Relaxed structures: Pm-3m KTaO3(110) on Fm-3m SrF2(110)

1 cell of KTaO3(110) on 1 of SrF2(110), with [001] along [1-10]; the film is strained by +2.5% and +2.5% in the plane and −1.5% along its normal. The learned potential PET-MAD placed the film on the substrate, for up to three pairs of terminations. DFT then relaxed up to 6 Å on each side of the interface, with the rest of the substrate held and the rest of the film rigid, and the same atoms of each slab alone.

The interface (18 F, 7 K, 21 O, 9 Sr and 7 Ta atoms), relaxed in r2SCAN+rVV10:
62
Lattice="4.0827 0 0 0 5.7739 0 0 0 51.2" pbc="T T F"
F 2.042 1.354 6.562
F 2.042 4.419 6.555
Sr 0 0 6.69
Sr 2.04 2.887 8.514
F 0.001 1.447 8.602
F 0.001 4.326 8.6
Sr 4.082 0 10.638
F 2.042 1.446 10.604
F 2.042 4.326 10.603
F 0 1.444 12.66
Sr 2.041 2.887 12.66
F 0 4.33 12.66
Sr 0 0 14.701
F 2.041 1.444 14.701
F 2.041 4.33 14.701
F 0 1.444 16.743
Sr 2.041 2.887 16.743
F 0 4.33 16.743
Sr 4.082 0 18.77
F 2.04 1.442 18.788
F 2.04 4.329 18.783
F 4.08 1.462 20.816
Sr 2.039 2.893 20.848
F 4.08 4.33 20.794
Sr 4.078 0.008 22.784
F 2.037 4.411 22.767
F 2.037 1.499 22.998
K 1.989 3.213 25.039
O 0.001 5.027 25.115
O 2.027 5.55 26.886
Ta 3.919 5.481 26.886
O 0.004 1.359 27.898
O 4.062 4.042 28.075
Ta 3.907 2.563 29.42
O 2.034 2.578 29.484
K 1.94 5.451 29.514
O 4.037 1.107 30.776
O 4.038 4.033 30.817
K 1.983 2.566 32.2
O 1.983 5.453 32.2
Ta 4.024 5.453 32.2
O 4.024 1.122 33.587
O 4.024 4.009 33.587
O 1.983 2.566 34.974
Ta 4.024 2.566 34.974
K 1.983 5.453 34.974
O 4.024 1.122 36.36
O 4.024 4.009 36.36
K 1.983 2.566 37.747
O 1.983 5.453 37.747
Ta 4.024 5.453 37.747
O 4.024 1.122 39.133
O 4.024 4.009 39.133
Ta 0.063 2.523 40.528
O 1.952 2.564 40.503
K 2.021 5.451 40.464
O 4.024 4.134 41.788
O 3.987 1.42 42.09
Ta 0.004 5.385 43.148
O 1.955 5.667 43.191
K 2.01 2.712 43.771
O 3.998 4.357 44.603

The strained slab of Pm-3m KTaO3(110) alone (7 K, 21 O and 7 Ta atoms), relaxed in r2SCAN+rVV10:
35
Lattice="4.0827 0 0 0 5.7739 0 0 0 33.6" pbc="T T F"
O 4.058 4.471 7.171
K 1.961 2.785 7.986
O 2.013 5.715 8.634
Ta 3.968 5.448 8.657
O 4.063 1.512 9.634
O 4.033 4.187 10.011
Ta 3.914 2.559 11.236
O 2.019 2.604 11.271
K 1.953 5.47 11.325
O 4.03 1.115 12.572
O 4.035 4.036 12.663
K 1.981 2.567 14.022
O 1.981 5.454 14.022
Ta 4.022 5.454 14.022
O 4.022 1.124 15.408
O 4.022 4.011 15.408
O 1.981 2.567 16.795
Ta 4.022 2.567 16.795
K 1.981 5.454 16.795
O 4.022 1.124 18.181
O 4.022 4.011 18.181
K 1.981 2.567 19.568
O 1.981 5.454 19.568
Ta 4.022 5.454 19.568
O 4.022 1.124 20.955
O 4.022 4.011 20.955
Ta 0.061 2.525 22.349
O 1.95 2.565 22.325
K 2.019 5.453 22.285
O 4.022 4.135 23.61
O 3.985 1.422 23.911
Ta 0.002 5.387 24.969
O 1.953 5.668 25.012
K 2.008 2.714 25.592
O 3.996 4.359 26.424
